Relaxed structures from a DFT study of one Kr atom in densified amorphous SiO2

They can include metastable forms, forms that only their symmetry keeps from distorting, and reference structures, such as a clean host or a free molecule. Many lattices were held, and may come from another functional. Learned potentials proposed many of the starting structures, and made any amorphous part.

A cell of the film with one added Kr (1 Kr, 80 O and 40 Si atoms), relaxed in r2SCAN+rVV10:
121
Lattice="11.391 0.0781 -0.3964 0.078 11.807 0.0343 -0.3978 0.0346 11.3801" pbc="T T T"
Si 10.944 3.843 -0.212
Si 6.999 1.053 -0.128
Si 2.357 4.938 0.141
O 3.017 8.874 0.058
Si 4.111 0.88 0.171
O 11.242 2.314 0.261
Si 6.594 4 0.304
O 7.706 5.184 0.295
O 7.333 2.559 0.374
Si 10.662 10.666 0.36
Si 4.403 9.604 0.512
O 0.86 10.287 0.662
O 3.967 11.158 0.658
O 2.31 6.316 0.991
O 9.857 9.414 0.979
O 2.917 3.809 1.132
O 10.449 4.618 1.141
O 7.172 11.752 1.091
O 10.22 0.117 1.268
O 4.356 1.754 1.516
O 5.552 4.098 1.543
Si 10.786 1.577 1.635
O 5.012 8.975 1.874
Si 4.198 3.302 1.956
O 8.786 7.422 2.223
O 9.662 2.487 2.374
O 6.315 6.647 2.415
Si 9.268 8.952 2.411
Si 9.789 4.1 2.539
Si 2.327 6.777 2.548
Si 7.149 11.316 2.645
O 1.298 8.032 2.668
O 8.361 4.818 2.764
O 8.022 9.936 2.827
Si 7.828 6.333 2.942
Si 5.265 7.784 2.935
O 0.631 1.339 3.051
O 3.808 7.132 3.092
O 5.614 11.191 3.187
O 2.988 0.356 3.388
O 7.761 0.733 3.425
O 3.889 3.559 3.517
O 1.987 5.51 3.507
O 10.482 8.932 3.506
O 0.974 10.585 3.729
O 10.718 4.408 3.826
Si 1.463 0.286 3.938
Si 0.712 8.986 3.862
Si 4.291 11.36 4.099
Si 2.879 4.478 4.404
O 5.888 8.267 4.372
O 7.872 6.585 4.538
O 3.618 9.942 4.544
Si 8.015 0.761 5.01
O 1.755 3.544 5.091
O 1.551 8.444 5.159
O 9.49 0.21 5.338
O 4.553 0.348 5.434
Si 6.838 7.445 5.426
O 1.417 0.703 5.506
Si 0.212 3.849 5.482
O 3.76 5.221 5.537
O 7.72 2.192 5.711
O 11.031 2.561 5.746
O 7.106 11.455 5.697
Si 2.831 9.231 5.773
O 5.981 6.417 6.312
O 9.97 7.084 6.347
O 5.783 3.779 6.411
O 7.708 8.421 6.399
O 4.021 8.392 6.527
O 10.056 9.708 6.538
Si 5.771 11.783 6.548
O 0.238 5.018 6.603
Si 4.994 5.18 6.582
Si 0.606 1.336 6.766
Si 9.935 11.294 6.779
O 2.168 10.219 6.888
Si 6.748 2.614 6.957
Si 9.236 8.384 6.961
Si 10.479 5.753 7.109
O 9.335 4.625 7.318
O 5.929 1.288 7.422
O 5.444 10.463 7.37
O -0.144 0.118 7.538
Si 4.749 9.079 7.806
O 8.812 11.578 7.919
O 1.406 2.054 7.997
O 4.47 5.301 8.107
Kr 1.978 7.052 8.081
O 7.543 3.092 8.278
O 3.086 0.213 8.441
Si 2.484 10.55 8.445
O 10.881 6.191 8.622
O 5.802 8.197 8.629
O 9.349 8.28 8.592
Si 8.549 4.274 8.689
O 3.678 2.914 8.762
O 3.607 9.481 8.87
Si 2.656 1.686 8.964
O 7.738 5.615 9.146
Si 4.092 4.362 9.356
O 1.318 10.319 9.539
Si 8.421 11.261 9.453
Si 10.34 7.399 9.562
O 7.426 10.015 9.595
O 9.48 3.83 9.944
Si 6.397 8.857 9.997
O 7.653 0.742 10.09
O 2.916 5.068 10.222
O 9.799 10.937 10.221
O 5.37 4.159 10.307
O 2.508 1.486 10.595
Si 7.884 6.305 10.618
O 0.177 8.166 10.562
O 5.084 1.023 10.677
O 9.449 6.746 10.756
O 7.026 7.642 10.821
Si 1.169 9.41 10.891
O 5.243 9.53 10.879
O 0.493 4.519 11.038

A cell of the film with one added Kr (1 Kr, 80 O and 40 Si atoms), relaxed in r2SCAN+rVV10:
121
Lattice="11.391 0.0781 -0.3964 0.078 11.807 0.0343 -0.3978 0.0346 11.3801" pbc="T T T"
Si 11.007 3.874 -0.224
Si 6.987 1.091 -0.144
Si 2.307 4.977 -0.014
Si 4.132 0.824 0.107
Si 6.509 4.098 0.099
O 3.034 8.876 0.104
O 11.357 2.354 0.247
O 7.673 5.231 0.193
O 7.205 2.643 0.27
Si 10.695 10.718 0.345
Si 4.446 9.572 0.528
O 0.9 10.376 0.678
O 4.029 11.127 0.672
O 2.772 3.709 0.851
O 2.283 6.276 0.952
O 9.907 9.471 0.981
O 7.081 0.061 1.11
O 10.227 0.188 1.215
O 5.318 4.239 1.195
O 10.663 4.671 1.16
O 4.359 1.767 1.402
Si 10.845 1.62 1.602
Si 4.069 3.323 1.706
O 5.06 8.962 1.895
O 8.777 7.503 2.138
O 9.722 2.557 2.313
O 6.339 6.621 2.391
Si 9.282 9.007 2.389
Si 9.915 4.163 2.511
Si 2.304 6.775 2.495
O 8.521 4.941 2.624
O 1.296 8.048 2.617
Si 7.151 11.347 2.672
O 8.025 9.967 2.8
Si 7.882 6.388 2.874
Si 5.273 7.736 2.926
O 0.664 1.331 3.039
O 3.803 7.098 3.011
O 3.682 3.56 3.238
O 5.627 11.179 3.227
O 3.02 0.318 3.405
O 7.8 0.689 3.519
O 1.927 5.556 3.501
O 10.479 8.938 3.499
Kr 6.486 3.317 3.718
O 0.992 10.57 3.705
Si 0.708 8.978 3.83
Si 1.485 0.267 3.924
O 10.753 4.423 3.863
Si 4.311 11.337 4.154
Si 2.857 4.466 4.28
O 5.861 8.18 4.393
O 7.933 6.602 4.474
O 3.65 9.921 4.642
Si 8.037 0.655 5.105
O 1.8 3.529 5.057
O 1.526 8.409 5.127
O 3.927 5.104 5.303
O 9.528 0.113 5.354
Si 6.872 7.376 5.409
O 4.598 0.361 5.465
O 1.425 0.67 5.494
Si 0.275 3.852 5.493
O 11.071 2.565 5.744
Si 2.793 9.16 5.798
O 7.113 11.348 5.77
O 7.785 2.047 5.896
O 6.065 6.285 6.272
O 9.972 7.017 6.343
O 7.721 8.354 6.401
Si 5.005 5.094 6.503
O 5.771 3.665 6.606
O 0.383 5.04 6.591
O 3.875 8.213 6.592
O 10.082 9.653 6.584
Si 5.763 11.693 6.601
Si 0.622 1.312 6.751
Si 9.983 11.241 6.811
O 2.118 10.142 6.911
Si 9.25 8.32 6.966
Si 6.774 2.501 7.093
Si 10.659 5.781 7.134
O 5.325 10.33 7.299
O -0.103 0.089 7.542
O 5.962 1.156 7.541
O 9.598 4.6 7.478
Si 4.668 8.946 7.814
O 4.241 5.336 7.905
O 8.858 11.594 7.928
O 1.436 2.026 7.967
O 7.648 3.049 8.325
O 3.123 0.169 8.374
Si 2.486 10.516 8.446
O 5.782 8.134 8.629
O 9.366 8.226 8.598
Si 8.63 4.253 8.72
O 3.654 2.915 8.783
Si 2.681 1.639 8.925
O -0.167 6.332 8.916
O 3.546 9.381 8.888
O 7.803 5.619 9.062
Si 4.023 4.433 9.217
Si 10.451 7.422 9.536
O 7.378 10.064 9.501
Si 8.432 11.275 9.45
O 1.346 10.367 9.579
Si 6.423 8.856 9.948
O 5.407 4.309 10.037
O 7.702 0.75 10.138
O 9.427 3.815 10.059
O 2.894 5.191 10.1
O 9.806 10.908 10.204
O 2.51 1.369 10.536
Si 7.957 6.314 10.532
O 5.102 0.951 10.604
O 0.19 8.243 10.627
O 9.556 6.654 10.665
O 7.185 7.701 10.74
O 0.445 4.592 10.847
Si 1.207 9.464 10.934
O 5.269 9.468 10.876

A cell of the film with one added Kr (1 Kr, 80 O and 40 Si atoms), relaxed in r2SCAN+rVV10:
121
Lattice="11.391 0.0781 -0.3964 0.078 11.807 0.0343 -0.3978 0.0346 11.3801" pbc="T T T"
Si 7.011 1.084 -0.144
Si 10.889 4.067 -0.018
Si 4.129 0.889 0.14
Si 2.341 5.03 0.132
O 2.972 8.947 0.143
O 7.327 2.623 0.275
Si 6.572 4.065 0.267
O 7.67 5.27 0.296
Si 10.611 10.728 0.391
O 11.305 2.586 0.497
Si 4.4 9.613 0.545
O 0.825 10.443 0.684
O 4.018 11.177 0.655
O 2.934 3.842 1.035
O 2.425 6.383 1.021
O 10.132 0.286 1.126
O 9.906 9.491 1.132
O 7.144 11.83 1.127
O 10.394 4.81 1.343
O 4.341 1.769 1.48
O 5.556 4.107 1.529
Si 10.736 1.671 1.692
Si 4.184 3.319 1.897
O 4.998 8.982 1.91
O 8.675 7.468 2.191
O 9.617 2.557 2.47
O 6.215 6.652 2.496
Si 9.207 8.968 2.481
Si 2.306 6.799 2.584
Si 9.722 4.168 2.682
O 1.193 7.979 2.703
Si 7.094 11.355 2.674
O 8.264 4.844 2.833
O 7.978 9.983 2.864
Si 7.754 6.373 2.958
Si 5.205 7.825 3.018
O 0.564 1.27 3.075
O 3.725 7.241 3.219
O 5.569 11.168 3.218
O 2.955 0.242 3.317
O 7.662 0.768 3.492
O 3.847 3.529 3.455
O 1.978 5.485 3.478
O 10.385 8.858 3.61
O 0.886 10.516 3.695
Si 1.434 0.194 3.875
Si 0.61 8.928 3.9
O 10.621 4.447 3.996
Si 4.246 11.323 4.133
Si 2.861 4.441 4.366
O 5.852 8.304 4.447
O 7.878 6.672 4.539
O 3.579 9.914 4.636
O 1.727 3.515 5.042
Si 7.943 0.727 5.074
O 1.451 8.426 5.208
O 9.425 0.152 5.318
O 4.512 0.357 5.446
O 1.476 0.632 5.426
Si 0.223 3.833 5.549
O 3.775 5.149 5.487
Si 6.819 7.451 5.465
O 7.69 2.148 5.811
O 11.078 2.508 5.769
Si 2.748 9.176 5.822
O 7.045 11.411 5.766
O 5.969 6.368 6.291
O 9.946 6.985 6.391
O 5.752 3.74 6.549
O 7.691 8.379 6.475
O 10.05 9.63 6.489
Si 4.958 5.154 6.586
O 3.829 8.218 6.596
Si 5.687 11.723 6.592
Si 0.673 1.245 6.681
O 0.356 4.988 6.684
Si 9.944 11.217 6.725
O 2.142 10.195 6.941
Si 9.239 8.319 6.971
Si 6.727 2.566 7.064
Si 10.633 5.765 7.206
O 5.271 10.344 7.296
O -0.011 11.798 7.408
O 5.903 1.216 7.498
O 9.56 4.605 7.58
O 1.585 1.921 7.841
Si 4.625 8.947 7.816
O 8.872 11.515 7.913
O 4.342 5.362 8.066
O 7.594 3.087 8.336
O 3.218 0.128 8.496
Si 2.492 10.519 8.491
O 5.722 8.115 8.634
O 9.383 8.271 8.601
O 3.702 2.935 8.775
Si 8.562 4.29 8.806
Si 2.76 1.634 8.919
O 3.501 9.335 8.91
O -0.194 6.324 8.986
O 7.702 5.642 9.129
Kr 10.748 1.625 9.283
Si 4.016 4.428 9.334
O 7.275 10.046 9.431
Si 8.379 11.205 9.421
Si 10.428 7.457 9.569
O 1.316 10.41 9.593
Si 6.349 8.847 9.95
O 7.668 0.702 10.095
O 2.793 5.131 10.138
O 9.352 3.989 10.202
O 5.297 4.291 10.304
O 9.669 10.743 10.26
O 2.53 1.466 10.546
O 5.102 1.044 10.648
Si 7.909 6.344 10.594
O 9.504 6.719 10.696
O 0.166 8.276 10.663
O 7.124 7.726 10.779
O 5.212 9.475 10.887
Si 1.152 9.522 10.959
O 0.407 4.738 11.158

A cell of the film with one added Kr (1 Kr, 80 O and 40 Si atoms), relaxed in r2SCAN+rVV10:
121
Lattice="11.6422 0.1301 0.0149 0.13 11.452 -0.1312 0.0149 -0.1336 11.8548" pbc="T T T"
O 8.413 1.798 0.013
Si 2.755 4.296 -0.013
O 10.111 4.64 -0.021
Si 9.217 5.991 0.145
O 0.284 7.152 0.189
Si 2.794 1.472 0.297
Si 11.328 3.613 0.276
O 7.648 5.669 0.353
O 10.331 11.393 0.48
O 4.058 0.52 0.607
O 3.138 5.705 0.698
O 3.201 2.965 0.82
Si 5.68 11.44 0.757
Si 6.716 4.493 0.993
Si 3.612 7.239 0.95
O 1.513 0.923 1.104
O 5.224 7.376 1.08
Si 6.334 8.54 1.298
Si 7.853 1.875 1.528
O 9.708 6.777 1.483
O 5.635 10.007 1.547
O 6.459 1.065 1.682
Si 11.298 7.045 1.691
O 7.681 3.447 1.775
O 11.272 3.279 1.865
Si 10.118 11.48 2.072
O 5.711 4.859 2.223
O 0.337 5.6 2.308
O 2.979 7.82 2.328
O 2.319 10.348 2.413
Si 1.34 0.251 2.547
O 9.015 1.304 2.496
O 7.224 8.088 2.57
O 9.392 10.21 2.75
O 11.52 8.199 2.782
O 11.569 11.525 2.751
Si 11.416 4.402 3.039
Si 2.795 9.098 3.31
O 1.831 1.295 3.682
Si 5.887 4.366 3.774
O 9.998 4.63 3.764
O 5.774 2.76 4.038
O 0.962 3.809 4.013
Si 7.632 7.928 4.131
O 4.155 9.558 4.058
O 7.354 4.763 4.297
O 8.829 6.858 4.374
Si 0.171 8.231 4.364
Si 9.393 10.163 4.384
O 1.689 8.785 4.453
O 11.006 2.09 4.591
Si 0.949 2.31 4.591
O 4.702 5.072 4.602
Si 8.833 5.257 4.68
O 8.076 9.345 4.77
O 5.415 0.277 4.893
O 10.722 9.414 4.927
O 9.156 0.213 5.096
O 6.399 7.491 5.055
Si 5.452 1.844 5.328
O 0.105 6.869 5.258
Si 4.55 10.551 5.274
O 2.314 5.501 5.631
Si 10.222 1.251 5.716
Si 3.88 5.717 5.813
O 4.042 7.335 5.897
O 3.235 11.286 5.9
O 4.023 2.273 5.95
O 1.527 2.181 6.076
O 9.075 4.823 6.227
Si 5.472 7.994 6.271
Si 1.06 6.176 6.383
O 5.311 9.603 6.37
O 11.386 0.414 6.452
Si 2.838 1.363 6.553
O 6.451 2.059 6.567
O 9.496 2.263 6.725
O 0.355 4.949 7.147
O 4.428 5.17 7.254
Si 9.143 3.697 7.391
O 1.52 7.247 7.509
Kr 9.27 7.577 7.625
O 0.585 9.64 7.621
O 5.956 7.289 7.669
Si 11.38 11.121 7.737
O 9.775 10.74 7.781
O 2.732 1.294 8.149
Si 6.77 2.205 8.145
O 7.768 3.476 8.203
Si 5.068 6.127 8.41
Si 1.236 8.484 8.506
O 7.43 0.788 8.557
O 10.179 4.051 8.573
Si 0.084 4.365 8.63
Si 8.619 11.11 8.865
O 0.318 0.502 8.973
O 0.994 3.086 9.004
Si 1.539 1.568 9.211
O 5.557 2.579 9.179
O 2.603 9.043 9.188
O 3.925 6.851 9.29
O 7.768 9.809 9.372
O 5.855 5.18 9.452
O 0.278 5.534 9.734
O 0.161 8.105 9.669
Si 3.767 8.282 10.021
O 5.197 9.05 9.985
O 9.499 0.255 10.081
Si 5.239 3.847 10.159
O 3.635 4.052 10.441
Si 11.336 6.956 10.541
Si 6.644 9.575 10.52
O 2.297 1.37 10.624
O 9.71 6.781 10.733
O 6.407 11.04 11.178
O 11.002 2.114 11.316
Si 9.829 0.996 11.426
O 3.228 8.038 11.531
O 5.945 3.672 11.614
O 1.151 3.966 11.705
O 7.155 8.582 11.729

A cell of the film with one added Kr (1 Kr, 80 O and 40 Si atoms), relaxed in r2SCAN+rVV10:
121
Lattice="11.6422 0.1301 0.0149 0.13 11.452 -0.1312 0.0149 -0.1336 11.8548" pbc="T T T"
O 8.37 1.918 0.025
Si 2.791 4.316 -0.018
O 10.14 4.633 -0.012
Si 9.224 5.973 0.112
O 0.279 7.106 0.138
Si 2.847 1.524 0.326
Si 11.347 3.601 0.317
O 7.656 5.662 0.329
O 10.109 11.417 0.476
O 4.057 0.5 0.611
O 3.147 5.722 0.709
Si 5.686 11.436 0.75
O 3.33 3.008 0.79
Si 3.643 7.253 0.936
Si 6.706 4.516 0.993
O 5.248 7.377 1.127
O 1.58 1.132 1.23
Si 6.359 8.545 1.304
O 9.703 6.796 1.434
Si 7.822 1.92 1.549
O 5.657 10.01 1.552
O 6.443 1.081 1.669
Si 11.294 7.04 1.653
O 7.645 3.484 1.826
O 11.243 3.288 1.908
Si 10.058 11.525 2.079
O 5.707 4.897 2.223
O 0.306 5.6 2.311
O 2.964 7.905 2.258
O 8.966 1.347 2.537
O 2.312 10.439 2.47
Si 1.335 0.343 2.597
O 7.282 8.111 2.556
O 11.519 8.2 2.742
O 11.415 0.159 2.802
O 9.394 10.238 2.781
Si 11.385 4.418 3.073
Si 2.789 9.142 3.293
O 1.803 1.31 3.8
Si 5.887 4.371 3.763
O 9.977 4.643 3.818
O 5.755 2.762 4.025
O 0.925 3.834 4.061
Si 7.632 7.942 4.129
O 4.148 9.568 4.062
O 7.338 4.76 4.338
Si 0.175 8.205 4.329
O 8.812 6.866 4.42
O 1.69 8.763 4.422
Si 9.403 10.157 4.409
O 10.986 2.103 4.64
O 4.689 5.076 4.568
Si 0.921 2.348 4.672
Si 8.809 5.268 4.734
O 8.084 9.342 4.796
O 5.409 0.283 4.921
O 10.737 9.39 4.917
O 6.347 7.519 4.981
O 9.16 0.197 5.142
O 0.113 6.826 5.207
Si 5.433 1.859 5.326
Si 4.537 10.553 5.289
O 2.328 5.438 5.625
Si 10.207 1.253 5.757
Si 3.888 5.688 5.805
O 3.997 2.276 5.941
O 4.032 7.306 5.917
O 3.22 11.289 5.913
O 1.507 2.214 6.156
Si 5.466 7.981 6.246
O 9.041 4.866 6.297
Si 1.059 6.121 6.337
O 5.29 9.587 6.377
O 11.376 0.426 6.496
Si 2.827 1.366 6.576
O 6.429 2.117 6.561
O 9.465 2.273 6.739
O 0.34 4.916 7.13
O 4.486 5.118 7.216
Si 9.126 3.699 7.428
O 1.54 7.205 7.431
O 6.024 7.245 7.605
O 0.632 9.624 7.586
O 9.818 10.669 7.838
Si 11.41 11.089 7.759
Si 6.758 2.179 8.142
O 2.759 1.269 8.175
O 7.773 3.434 8.26
Si 5.138 6.085 8.356
Si 1.253 8.425 8.436
O 7.394 0.723 8.469
O 10.186 4.03 8.593
Si 0.099 4.318 8.617
Si 8.622 11.108 8.851
O 0.353 0.455 9.004
O 1 3.04 9
O 2.627 8.958 9.123
Si 1.562 1.536 9.237
O 5.556 2.546 9.198
O 3.988 6.816 9.216
O 5.903 5.148 9.42
O 7.816 9.796 9.393
O 0.124 7.994 9.531
O 0.326 5.461 9.737
Si 3.821 8.239 9.948
O 5.234 9.042 9.914
O 9.438 0.405 10.034
Si 5.252 3.842 10.15
O 3.648 4.092 10.418
Si 11.337 6.891 10.485
Si 6.66 9.566 10.506
O 2.307 1.375 10.664
O 9.711 6.723 10.667
O 6.405 11.028 11.169
Si 9.751 1.06 11.426
O 11.004 2.093 11.376
O 3.32 7.99 11.465
Kr 1.025 9.974 11.519
O 5.943 3.687 11.615
O 7.15 8.569 11.719
O 1.187 3.926 11.755

A cell of the film with one added Kr (1 Kr, 80 O and 40 Si atoms), relaxed in r2SCAN+rVV10:
121
Lattice="11.6422 0.1301 0.0149 0.13 11.452 -0.1312 0.0149 -0.1336 11.8548" pbc="T T T"
O 7.229 8.663 -0.062
Si 2.763 4.241 -0.013
Si 9.21 5.996 0.091
Si 2.789 1.411 0.232
Si 11.308 3.609 0.23
O 0.239 7.255 0.163
O 7.652 5.649 0.324
O 4.07 0.464 0.508
O 10.394 11.366 0.539
O 3.174 5.617 0.749
Si 5.687 11.395 0.725
O 3.187 2.89 0.795
O 1.504 0.83 1.016
Si 6.744 4.469 0.988
Si 3.63 7.158 0.991
O 5.24 7.345 1.105
Si 6.349 8.514 1.323
O 9.687 6.775 1.44
Si 7.859 1.831 1.498
O 5.624 9.975 1.535
O 6.444 1.049 1.643
O 7.723 3.411 1.727
Si 11.266 7.088 1.66
O 11.205 3.307 1.822
Si 10.131 11.462 2.116
O 5.764 4.824 2.239
O 0.326 5.631 2.232
O 2.308 10.285 2.348
O 2.982 7.751 2.356
Si 1.348 0.2 2.482
O 9.004 1.276 2.497
O 7.223 8.109 2.615
O 11.472 8.207 2.791
O 9.397 10.208 2.809
O 11.593 11.497 2.779
Si 11.415 4.439 2.979
Si 2.782 9.064 3.285
O 1.872 1.291 3.558
Si 5.952 4.36 3.796
O 10.046 4.677 3.79
O 1.007 3.82 3.878
O 4.135 9.559 4.013
O 5.892 2.758 4.102
Si 7.656 7.965 4.165
O 7.412 4.813 4.297
O 8.889 6.93 4.367
Si 0.152 8.237 4.368
O 1.674 8.786 4.433
Si 9.399 10.191 4.444
O 11.048 2.088 4.511
Si 0.988 2.321 4.45
O 4.726 5.039 4.59
Si 8.882 5.335 4.687
O 5.417 0.268 4.842
O 8.071 9.382 4.828
O 10.727 9.424 4.974
O 9.189 0.254 5.129
O 6.449 7.455 5.084
Si 4.539 10.553 5.22
O 0.111 6.87 5.257
Si 5.514 1.809 5.353
O 2.322 5.486 5.634
Si 10.267 1.321 5.69
Si 3.895 5.687 5.794
O 3.233 11.316 5.847
O 1.579 2.245 5.923
O 4.056 7.306 5.853
O 4.095 2.273 5.975
O 9.109 4.984 6.256
Si 5.474 7.975 6.251
O 5.307 9.579 6.284
Si 1.08 6.193 6.381
O 11.405 0.488 6.472
Si 2.833 1.405 6.48
O 6.508 1.897 6.612
O 9.567 2.401 6.644
O 0.365 4.987 7.166
O 4.464 5.147 7.23
Si 9.162 3.797 7.361
O 1.539 7.29 7.483
O 0.695 9.722 7.619
O 5.929 7.305 7.676
Si 11.396 11.143 7.73
O 9.808 10.696 7.776
O 2.573 1.402 8.05
O 7.762 3.529 8.107
Si 6.851 2.195 8.163
Si 5.066 6.111 8.399
Si 1.262 8.514 8.5
O 10.147 4.147 8.586
Kr 4.85 11.251 8.644
O 7.624 0.863 8.668
Si 11.703 4.562 8.666
Si 8.676 11.042 8.901
O 0.25 0.545 8.994
O 0.923 3.135 9.052
Si 1.465 1.616 9.192
O 5.638 2.602 9.187
O 3.873 6.78 9.257
O 2.624 8.994 9.258
O 7.768 9.745 9.345
O 5.861 5.196 9.463
O 11.747 8.285 9.609
O 0.29 5.6 9.748
Si 3.768 8.171 10.069
O 5.26 8.818 10.132
O 9.576 0.029 10.172
Si 5.262 3.851 10.164
O 3.651 4.023 10.442
Si 11.306 7.027 10.513
O 2.297 1.366 10.558
Si 6.702 9.467 10.552
O 9.683 6.81 10.686
O 6.463 10.943 11.186
O 10.988 2.087 11.3
Si 9.867 0.914 11.441
O 5.946 3.661 11.624
O 3.198 7.914 11.561
O 1.153 3.943 11.697
O 10.132 4.522 11.747
O 8.445 1.571 11.844

A cell of the film with one added Kr (1 Kr, 80 O and 40 Si atoms), relaxed in r2SCAN+rVV10:
121
Lattice="11.6422 0.1301 0.0149 0.13 11.452 -0.1312 0.0149 -0.1336 11.8548" pbc="T T T"
O 8.473 1.68 0.009
Si 2.749 4.33 -0.025
O 10.095 4.72 -0.031
Si 9.175 6.055 0.126
O 0.24 7.234 0.136
Si 2.791 1.526 0.337
Si 11.311 3.693 0.272
O 7.621 5.689 0.384
O 10.572 11.511 0.58
O 4.016 0.547 0.715
O 3.112 5.751 0.658
O 3.213 3.023 0.83
Si 5.638 11.434 0.792
Si 3.578 7.279 0.907
Si 6.73 4.477 1.022
O 1.48 1.042 1.139
O 5.175 7.361 1.146
Si 6.291 8.524 1.315
O 9.67 6.87 1.445
Si 7.875 1.838 1.504
Si 11.265 7.103 1.641
O 5.622 10.001 1.585
O 6.464 1.061 1.663
O 7.746 3.421 1.711
O 11.199 3.319 1.851
O 0.277 5.628 2.224
O 2.862 7.874 2.231
Si 10.069 0.104 2.262
O 5.746 4.727 2.3
O 2.219 10.408 2.364
O 9.001 1.299 2.527
O 7.226 8.017 2.519
Si 1.337 0.363 2.585
O 9.536 10.209 2.693
O 11.514 8.206 2.775
O 11.461 0.217 3.043
Si 11.362 4.457 3.008
Si 2.7 9.138 3.223
O 1.872 1.406 3.704
Si 5.932 4.202 3.841
O 9.964 4.704 3.763
O 4.056 9.622 3.943
O 0.937 3.889 3.952
Si 7.581 7.951 4.089
O 5.967 2.595 4.167
Si 9.465 10.151 4.32
O 7.343 4.734 4.394
Si 0.172 8.197 4.358
O 1.668 8.802 4.425
O 8.74 6.881 4.455
O 11.016 2.198 4.645
Si 0.958 2.419 4.596
O 4.659 4.783 4.634
O 8.098 9.385 4.562
Si 8.816 5.284 4.732
O 5.328 0.147 5.016
O 6.28 7.681 4.976
O 10.714 9.35 4.958
O 9.243 0.193 5.063
O 0.149 6.814 5.216
Si 4.295 10.521 5.263
Si 5.504 1.707 5.444
Si 10.241 1.282 5.717
O 2.248 5.264 5.719
O 3.945 7.078 5.702
Si 3.823 5.47 5.809
O 3.034 11.38 5.821
O 4.082 2.27 5.965
O 1.556 2.349 6.081
Si 5.235 7.909 6.169
O 9.126 4.892 6.277
Si 1.048 6.112 6.384
O 4.699 9.421 6.389
O 11.426 0.495 6.476
Si 2.818 1.453 6.542
O 6.447 1.77 6.749
O 9.417 2.269 6.68
Kr 7.212 10.21 6.96
O 0.234 4.984 7.185
O 4.384 5.046 7.283
Si 9.123 3.703 7.382
O 1.551 7.228 7.449
O 5.832 7.218 7.533
O 0.659 9.663 7.556
Si 11.471 11.151 7.741
O 9.876 10.781 7.853
O 2.783 1.377 8.141
O 7.694 3.545 8.108
Si 6.832 2.183 8.266
Si 5.026 6.069 8.376
Si 1.262 8.476 8.44
O 10.153 3.953 8.6
Si 11.679 4.479 8.67
O 7.691 0.966 8.897
O 0.43 0.51 8.974
O 1.016 3.118 9.016
Si 8.787 11.138 9.021
O 2.625 9.028 9.139
Si 1.601 1.613 9.224
O 5.59 2.565 9.258
O 3.906 6.827 9.257
O 5.848 5.183 9.446
O 0.135 8.094 9.559
O 7.947 9.863 9.618
O 0.209 5.528 9.751
Si 3.815 8.284 9.949
O 5.276 9.012 9.869
O 9.779 0.122 10.199
Si 5.24 3.86 10.183
O 3.632 4.067 10.434
Si 11.285 6.994 10.493
Si 6.657 9.578 10.549
O 2.348 1.404 10.644
O 9.655 6.829 10.69
O 6.277 11.02 11.183
O 11.023 2.212 11.28
Si 9.964 1.008 11.475
O 3.3 8.092 11.475
O 5.928 3.702 11.644
O 1.147 4.013 11.715
O 7.098 8.557 11.751

A cell of the film with one added Kr (1 Kr, 80 O and 40 Si atoms), relaxed in r2SCAN+rVV10:
121
Lattice="11.6234 0.0906 0.259 0.0904 11.5433 0.0613 0.2577 0.0602 11.6599" pbc="T T T"
Si 0.641 8.581 0.144
O 5.468 3.927 0.688
O 4.193 6.916 0.742
O 8.406 1.264 1.129
O 1.073 3.232 1.084
O 9.677 5.795 1.053
Si 3.613 0.43 1.279
O 6.878 9.192 1.289
O 0.448 7.656 1.44
O 4.849 1.469 1.462
Si 4.882 3.033 1.911
O 4.074 10.533 1.934
O 2.311 1.047 2.026
Si 1.937 2.603 2.305
O 9.648 3.343 2.253
O 3.353 3.42 2.319
Si 9.28 4.934 2.368
Si 4.161 6.838 2.372
Si 9.135 1.827 2.463
O 9.101 9.82 2.541
O 7.689 5.087 2.568
O 2.595 6.486 2.648
O 10.299 0.695 2.747
Si 7.473 9.649 2.723
Si 1.361 7.53 2.77
O 1.982 9.019 2.893
O 5.229 5.843 3.052
O 4.447 8.282 3.078
Si 3.476 9.58 3.073
O 5.808 3.339 3.206
O 6.905 11.052 3.388
Si 6.414 4.823 3.515
Si 10.027 10.781 3.476
O 10.047 5.553 3.636
O 8.083 1.786 3.721
O 1.117 2.654 3.688
O 7.082 8.498 3.8
O 0.46 7.022 3.981
O 11.298 10.048 4.113
O 3.38 10.484 4.391
Si 7.637 0.397 4.455
Si 10.767 6.401 4.796
O 9.095 11.115 4.76
O 0.778 0.357 5.005
O 6.949 4.947 5.035
Si 0.889 1.956 5.138
Kr 2.508 5.113 5.241
Si 6.481 8.636 5.291
Si 0.254 10.428 5.301
O 9.84 7.595 5.372
O 5.51 9.881 5.581
Si 4.181 10.764 5.748
O 4.342 0.794 5.836
O 5.733 7.285 5.768
O 1.238 9.251 5.786
O 7.01 0.507 5.923
O 11.092 5.383 6.01
O 2.133 2.231 6.115
O 11.199 2.708 6.067
O 7.733 8.868 6.279
O 3.317 7.834 6.439
O 4.502 3.273 6.529
O 8.946 3.915 6.483
Si 7.681 4.926 6.486
Si 3.597 1.942 6.689
Si 10.547 4.031 6.725
Si 8.887 7.808 6.661
O 10.813 10.664 6.748
Si 2.331 9.001 6.927
O 8.244 6.367 7.009
Si 4.719 7.301 7.036
O 3.254 10.336 7.019
Si 7.136 0.194 7.514
O 4.412 5.814 7.513
Si 4.996 4.333 7.647
O 6.595 4.453 7.566
O 9.647 8.554 7.881
Si 9.959 10.159 8.003
O 8.635 11.089 8.034
O 6.889 1.676 8.139
O 5.325 8.23 8.217
O 6.069 10.765 8.188
O 3.444 1.498 8.252
O 10.912 4.132 8.303
O 1.693 8.556 8.335
O 0.912 6.014 8.643
O 4.388 3.771 9.028
Si 5.532 9.556 9.136
Si 1.631 7.286 9.338
O 10.832 10.321 9.337
Si 11.397 5.094 9.512
Si 3.912 2.317 9.569
Si 6.766 2.047 9.71
O 4.07 9.95 9.721
O 3.135 7.044 9.924
O 1.502 11.094 10.019
O 7 3.594 10.058
O 10.093 5.863 10.114
O 5.259 1.653 10.2
O 6.617 9.237 10.32
O 7.941 1.215 10.375
O 0.527 4.149 10.412
O 5.327 5.687 10.428
O 2.705 2.601 10.599
O 0.642 7.659 10.552
Si 11.538 10.966 10.627
Si 2.89 10.496 10.677
O 10.542 0.714 10.989
Si 6.444 4.708 11.077
Si 3.925 6.19 11.064
Si 1.838 3.796 11.286
O 8.783 7.913 11.282
O 3.467 0.178 11.415
Si 8.963 0.556 11.398
O 7.732 5.581 11.423
Si 9.156 6.328 11.36
O 8.713 10.526 11.389
O 2.851 5.047 11.481
Si 7.796 9.2 11.451
O 2.402 9.28 11.658
O 11.492 9.97 11.929
